Relaxed surfaces of IrRh6Mg14Cu21 (R-3)

Miller indices refer to the conventional cell with roughly a = 12.8 Å, c = 12.9 Å. A slab's termination, or an adsorbate's site, needn't be the most stable one. Unless it was free, the lattice is the bulk crystal's, which may come from another functional.

A (3-1-21) slab with OH added as an adsorbate (42 Cu, 1 H, 2 Ir, 28 Mg, 1 O and 12 Rh atoms), relaxed in RPBE with the first 53 atoms held:
86
Lattice="8.72 0 0 3.1969 18.2428 0 0 0 22.4727" pbc="T T F"
Cu 8.3 0.664 5.912
Cu 3.784 3.298 5.909
Cu 7.632 11.097 5.91
Cu 3.126 13.712 5.913
Mg 2.402 0.824 6.588
Mg 6.629 3.412 6.597
Mg 2.055 5.972 6.621
Mg 6.268 8.631 6.631
Mg 10.458 11.239 6.591
Mg 5.946 13.806 6.59
Mg 10.158 16.417 6.598
Cu 6.765 0.79 7.883
Cu 8.839 2.135 7.863
Cu 2.227 3.442 7.862
Cu 4.349 4.721 7.872
Cu 6.465 6.015 7.891
Cu 8.553 7.283 7.894
Cu 1.937 8.59 7.894
Cu 3.997 9.889 7.912
Cu 6.098 11.211 7.882
Cu 8.18 12.55 7.872
Cu 10.29 13.86 7.87
Cu 3.697 15.128 7.891
Cu 5.803 16.428 7.907
Cu 7.868 17.716 7.901
Rh 4.495 2.098 7.983
Ir 8.679 4.732 8.039
Rh 4.177 7.327 8.014
Rh 8.384 9.921 7.983
Rh 3.83 12.512 7.987
Rh 8.027 15.154 8.028
Rh 3.529 17.75 7.993
Mg 2.454 0.728 9.468
Mg 6.654 3.338 9.464
Mg 2.116 5.937 9.463
Mg 6.319 8.544 9.47
Mg 10.507 11.156 9.475
Mg 5.985 13.755 9.47
Mg 10.18 16.361 9.468
Cu 5.392 0.677 9.986
Cu 0.861 3.295 9.987
Cu 5.052 5.895 9.986
Cu 9.253 8.498 9.986
Cu 4.734 11.1 9.986
Cu 8.924 13.7 9.985
Cu 4.393 16.318 9.987
Mg 8.326 0.634 10.504
Mg 3.801 3.24 10.503
Mg 7.998 5.839 10.497
Mg 3.467 8.451 10.503
Mg 7.67 11.058 10.509
Mg 3.132 13.657 10.509
Mg 7.331 16.267 10.505
Rh 5.59 9.666 11.936
Ir 9.835 12.294 11.93
Rh 1.775 1.848 11.953
Rh 5.957 4.481 11.992
Rh 1.391 7.095 12.001
Cu 5.427 12.299 12.004
Cu 7.544 13.603 12.009
Rh 9.461 17.469 11.958
Cu 3.991 0.541 12.082
Cu 6.096 1.85 12.093
Cu 8.219 3.137 12.094
Cu 1.605 4.46 12.09
Cu 3.684 5.794 12.084
Cu 5.789 7.108 12.062
Cu 7.839 8.427 12.085
Cu 9.924 9.74 12.082
Cu 3.315 10.981 12.075
Rh 5.277 14.894 12.067
Cu 9.669 14.896 12.086
Cu 2.995 16.222 12.075
Cu 5.097 17.521 12.077
Mg 8.35 0.572 13.347
Mg 3.497 8.367 13.337
Mg 3.216 13.567 13.345
Mg 3.852 3.203 13.377
Mg 8.043 5.765 13.383
Mg 7.37 16.123 13.35
Mg 7.728 11.101 13.482
Cu 6.683 3.263 14.056
Cu 2.149 5.901 14.06
Cu 6.122 13.507 14.065
O 7.102 12.072 15.09
H 6.608 11.679 15.823

A (3-1-21) slab with OH added as an adsorbate (42 Cu, 1 H, 2 Ir, 28 Mg, 1 O and 12 Rh atoms), relaxed in RPBE with the first 52 atoms held:
86
Lattice="8.72 0 0 3.1969 18.2428 0 0 0 22.4727" pbc="T T F"
Cu 6.687 3.258 5.915
Cu 2.159 5.898 5.911
Cu 5.996 13.7 5.907
Mg 8.346 0.576 6.623
Mg 3.853 3.191 6.596
Mg 8.055 5.751 6.593
Mg 3.52 8.367 6.632
Mg 7.726 11.022 6.617
Mg 3.174 13.55 6.627
Mg 7.384 16.159 6.628
Cu 3.988 0.544 7.89
Cu 6.096 1.848 7.877
Cu 8.22 3.133 7.878
Cu 1.61 4.449 7.875
Cu 3.691 5.783 7.884
Cu 5.793 7.101 7.912
Cu 7.851 8.406 7.893
Cu 9.95 9.72 7.897
Cu 3.321 10.981 7.899
Cu 5.447 12.267 7.871
Cu 7.561 13.57 7.852
Cu 9.66 14.895 7.881
Cu 2.987 16.223 7.894
Cu 5.093 17.523 7.891
Rh 1.772 1.843 8.022
Rh 5.961 4.475 7.983
Rh 1.405 7.079 7.981
Rh 5.608 9.663 8.018
Ir 9.827 12.278 8.028
Rh 5.267 14.896 7.977
Rh 9.461 17.471 8.018
Mg 8.326 0.634 9.468
Mg 3.801 3.24 9.47
Mg 7.998 5.839 9.475
Mg 3.467 8.451 9.47
Mg 7.67 11.058 9.463
Mg 3.132 13.657 9.464
Mg 7.331 16.267 9.468
Cu 5.392 0.677 9.987
Cu 0.861 3.295 9.985
Cu 5.052 5.895 9.986
Cu 9.253 8.498 9.986
Cu 4.734 11.1 9.986
Cu 8.924 13.7 9.987
Cu 4.393 16.318 9.986
Mg 2.454 0.728 10.505
Mg 6.654 3.338 10.509
Mg 2.116 5.937 10.509
Mg 6.319 8.544 10.503
Mg 10.507 11.156 10.497
Mg 5.985 13.755 10.503
Mg 10.18 16.361 10.504
Ir 8.668 4.718 11.917
Rh 4.195 7.329 11.935
Rh 8.025 15.151 11.945
Cu 2.239 3.413 12.004
Cu 4.365 4.696 12.009
Rh 8.396 9.906 11.997
Rh 3.833 12.507 11.989
Rh 3.529 17.75 11.983
Cu 6.756 0.793 12.086
Rh 4.483 2.102 12.059
Cu 8.83 2.134 12.103
Cu 6.469 6.016 12.087
Cu 8.577 7.264 12.087
Cu 1.947 8.568 12.084
Cu 3.998 9.885 12.06
Cu 6.104 11.201 12.086
Cu 8.184 12.54 12.093
Cu 10.291 13.855 12.104
Cu 3.698 15.126 12.081
Cu 5.8 16.43 12.066
Cu 7.862 17.72 12.063
Mg 6.288 8.629 13.337
Mg 2.405 0.863 13.391
Mg 6.585 3.401 13.373
Mg 10.467 11.227 13.386
Mg 5.949 13.797 13.382
Mg 10.156 16.419 13.374
Mg 2.037 5.892 13.482
Cu 8.288 0.666 14.056
Cu 3.658 3.488 14.064
Cu 7.639 11.093 14.06
Cu 3.128 13.71 14.059
O 2.683 4.929 15.085
H 3.166 5.312 15.831

A (3-1-21) slab with CO added as an adsorbate (1 C, 42 Cu, 2 Ir, 28 Mg, 1 O and 12 Rh atoms), relaxed in RPBE with the first 52 atoms held:
86
Lattice="8.72 0 0 3.1969 18.2428 0 0 0 22.4727" pbc="T T F"
Cu 6.687 3.258 5.915
Cu 2.159 5.898 5.911
Cu 5.996 13.7 5.907
Mg 8.346 0.576 6.623
Mg 3.853 3.191 6.596
Mg 8.055 5.751 6.593
Mg 3.52 8.367 6.632
Mg 7.726 11.022 6.617
Mg 3.174 13.55 6.627
Mg 7.384 16.159 6.628
Cu 3.988 0.544 7.89
Cu 6.096 1.848 7.877
Cu 8.22 3.133 7.878
Cu 1.61 4.449 7.875
Cu 3.691 5.783 7.884
Cu 5.793 7.101 7.912
Cu 7.851 8.406 7.893
Cu 9.95 9.72 7.897
Cu 3.321 10.981 7.899
Cu 5.447 12.267 7.871
Cu 7.561 13.57 7.852
Cu 9.66 14.895 7.881
Cu 2.987 16.223 7.894
Cu 5.093 17.523 7.891
Rh 1.772 1.843 8.022
Rh 5.961 4.475 7.983
Rh 1.405 7.079 7.981
Rh 5.608 9.663 8.018
Ir 9.827 12.278 8.028
Rh 5.267 14.896 7.977
Rh 9.461 17.471 8.018
Mg 8.326 0.634 9.468
Mg 3.801 3.24 9.47
Mg 7.998 5.839 9.475
Mg 3.467 8.451 9.47
Mg 7.67 11.058 9.463
Mg 3.132 13.657 9.464
Mg 7.331 16.267 9.468
Cu 5.392 0.677 9.987
Cu 0.861 3.295 9.985
Cu 5.052 5.895 9.986
Cu 9.253 8.498 9.986
Cu 4.734 11.1 9.986
Cu 8.924 13.7 9.987
Cu 4.393 16.318 9.986
Mg 2.454 0.728 10.505
Mg 6.654 3.338 10.509
Mg 2.116 5.937 10.509
Mg 6.319 8.544 10.503
Mg 10.507 11.156 10.497
Mg 5.985 13.755 10.503
Mg 10.18 16.361 10.504
Rh 4.21 7.321 11.944
Rh 8.036 15.134 11.946
Rh 4.5 2.062 11.982
Cu 6.476 6.015 12.037
Cu 8.564 7.278 12.04
Rh 8.385 9.897 11.988
Rh 3.833 12.493 11.991
Rh 3.541 17.715 11.972
Cu 6.785 0.734 12.069
Cu 8.871 2.073 12.093
Cu 2.27 3.396 12.086
Cu 4.393 4.682 12.078
Cu 1.95 8.57 12.068
Cu 4.001 9.873 12.052
Cu 6.103 11.198 12.086
Cu 8.189 12.527 12.09
Cu 10.297 13.836 12.103
Cu 3.709 15.1 12.08
Cu 5.813 16.401 12.058
Cu 7.875 17.692 12.066
Ir 8.716 4.681 12.298
Mg 2.282 6.004 13.339
Mg 2.426 0.769 13.383
Mg 6.569 3.203 13.376
Mg 6.25 8.629 13.352
Mg 10.463 11.203 13.383
Mg 5.957 13.779 13.383
Mg 10.171 16.374 13.375
Cu 8.308 0.595 14.06
Cu 3.813 3.268 14.062
C 8.555 4.95 14.119
Cu 7.641 11.083 14.057
Cu 3.129 13.69 14.064
O 8.459 5.126 15.292

A (3-1-21) slab with CO added as an adsorbate (1 C, 42 Cu, 2 Ir, 28 Mg, 1 O and 12 Rh atoms), relaxed in RPBE with the first 53 atoms held:
86
Lattice="8.72 0 0 3.1969 18.2428 0 0 0 22.4727" pbc="T T F"
Cu 8.3 0.664 5.912
Cu 3.784 3.298 5.909
Cu 7.632 11.097 5.91
Cu 3.126 13.712 5.913
Mg 2.402 0.824 6.588
Mg 6.629 3.412 6.597
Mg 2.055 5.972 6.621
Mg 6.268 8.631 6.631
Mg 10.458 11.239 6.591
Mg 5.946 13.806 6.59
Mg 10.158 16.417 6.598
Cu 6.765 0.79 7.883
Cu 8.839 2.135 7.863
Cu 2.227 3.442 7.862
Cu 4.349 4.721 7.872
Cu 6.465 6.015 7.891
Cu 8.553 7.283 7.894
Cu 1.937 8.59 7.894
Cu 3.997 9.889 7.912
Cu 6.098 11.211 7.882
Cu 8.18 12.55 7.872
Cu 10.29 13.86 7.87
Cu 3.697 15.128 7.891
Cu 5.803 16.428 7.907
Cu 7.868 17.716 7.901
Rh 4.495 2.098 7.983
Ir 8.679 4.732 8.039
Rh 4.177 7.327 8.014
Rh 8.384 9.921 7.983
Rh 3.83 12.512 7.987
Rh 8.027 15.154 8.028
Rh 3.529 17.75 7.993
Mg 2.454 0.728 9.468
Mg 6.654 3.338 9.464
Mg 2.116 5.937 9.463
Mg 6.319 8.544 9.47
Mg 10.507 11.156 9.475
Mg 5.985 13.755 9.47
Mg 10.18 16.361 9.468
Cu 5.392 0.677 9.986
Cu 0.861 3.295 9.987
Cu 5.052 5.895 9.986
Cu 9.253 8.498 9.986
Cu 4.734 11.1 9.986
Cu 8.924 13.7 9.985
Cu 4.393 16.318 9.987
Mg 8.326 0.634 10.504
Mg 3.801 3.24 10.503
Mg 7.998 5.839 10.497
Mg 3.467 8.451 10.503
Mg 7.67 11.058 10.509
Mg 3.132 13.657 10.509
Mg 7.331 16.267 10.505
Rh 5.575 9.672 11.943
Rh 9.453 17.504 11.948
Rh 1.764 1.861 11.955
Rh 5.96 4.494 11.994
Rh 1.403 7.103 11.988
Cu 9.938 9.727 12.048
Cu 3.307 10.991 12.042
Rh 5.269 14.931 11.985
Cu 3.98 0.566 12.079
Cu 6.083 1.875 12.097
Cu 8.216 3.15 12.097
Cu 1.602 4.469 12.086
Cu 3.686 5.795 12.082
Cu 5.787 7.118 12.053
Cu 7.837 8.424 12.071
Cu 5.405 12.308 12.083
Cu 7.518 13.615 12.098
Cu 9.632 14.948 12.069
Cu 2.972 16.267 12.057
Cu 5.083 17.546 12.082
Ir 9.788 12.33 12.328
Mg 3.534 8.366 13.349
Mg 7.507 10.984 13.342
Mg 7.365 16.212 13.345
Mg 8.328 0.594 13.35
Mg 3.844 3.217 13.379
Mg 8.05 5.787 13.381
Mg 3.229 13.758 13.354
Cu 6.683 3.282 14.061
Cu 2.149 5.911 14.055
Cu 5.969 13.742 14.067
C 9.909 12.116 14.159
O 9.97 11.983 15.34

A (3-1-21) slab (42 Cu, 2 Ir, 28 Mg and 12 Rh atoms), relaxed in RPBE with the first 53 atoms held:
84
Lattice="8.72 0 0 3.1969 18.2428 0 0 0 22.4727" pbc="T T F"
Cu 8.3 0.664 5.912
Cu 3.784 3.298 5.909
Cu 7.632 11.097 5.91
Cu 3.126 13.712 5.913
Mg 2.402 0.824 6.588
Mg 6.629 3.412 6.597
Mg 2.055 5.972 6.621
Mg 6.268 8.631 6.631
Mg 10.458 11.239 6.591
Mg 5.946 13.806 6.59
Mg 10.158 16.417 6.598
Cu 6.765 0.79 7.883
Cu 8.839 2.135 7.863
Cu 2.227 3.442 7.862
Cu 4.349 4.721 7.872
Cu 6.465 6.015 7.891
Cu 8.553 7.283 7.894
Cu 1.937 8.59 7.894
Cu 3.997 9.889 7.912
Cu 6.098 11.211 7.882
Cu 8.18 12.55 7.872
Cu 10.29 13.86 7.87
Cu 3.697 15.128 7.891
Cu 5.803 16.428 7.907
Cu 7.868 17.716 7.901
Rh 4.495 2.098 7.983
Ir 8.679 4.732 8.039
Rh 4.177 7.327 8.014
Rh 8.384 9.921 7.983
Rh 3.83 12.512 7.987
Rh 8.027 15.154 8.028
Rh 3.529 17.75 7.993
Mg 2.454 0.728 9.468
Mg 6.654 3.338 9.464
Mg 2.116 5.937 9.463
Mg 6.319 8.544 9.47
Mg 10.507 11.156 9.475
Mg 5.985 13.755 9.47
Mg 10.18 16.361 9.468
Cu 5.392 0.677 9.986
Cu 0.861 3.295 9.987
Cu 5.052 5.895 9.986
Cu 9.253 8.498 9.986
Cu 4.734 11.1 9.986
Cu 8.924 13.7 9.985
Cu 4.393 16.318 9.987
Mg 8.326 0.634 10.504
Mg 3.801 3.24 10.503
Mg 7.998 5.839 10.497
Mg 3.467 8.451 10.503
Mg 7.67 11.058 10.509
Mg 3.132 13.657 10.509
Mg 7.331 16.267 10.505
Rh 1.775 1.847 11.954
Rh 5.963 4.48 11.993
Rh 1.407 7.085 11.992
Rh 5.609 9.667 11.956
Ir 9.828 12.282 11.951
Rh 5.27 14.901 11.996
Rh 9.462 17.474 11.953
Cu 3.99 0.544 12.084
Cu 6.097 1.851 12.094
Cu 8.223 3.136 12.096
Cu 1.611 4.455 12.092
Cu 3.692 5.789 12.088
Cu 5.792 7.106 12.058
Cu 7.852 8.408 12.084
Cu 9.948 9.725 12.077
Cu 3.322 10.985 12.073
Cu 5.446 12.274 12.097
Cu 7.563 13.572 12.125
Cu 9.662 14.899 12.09
Cu 2.988 16.226 12.079
Cu 5.09 17.528 12.083
Mg 3.518 8.372 13.341
Mg 3.175 13.563 13.348
Mg 7.383 16.165 13.346
Mg 8.345 0.575 13.351
Mg 3.855 3.199 13.377
Mg 8.053 5.761 13.381
Mg 7.725 11.023 13.357
Cu 6.689 3.26 14.057
Cu 2.156 5.903 14.059
Cu 5.995 13.706 14.066
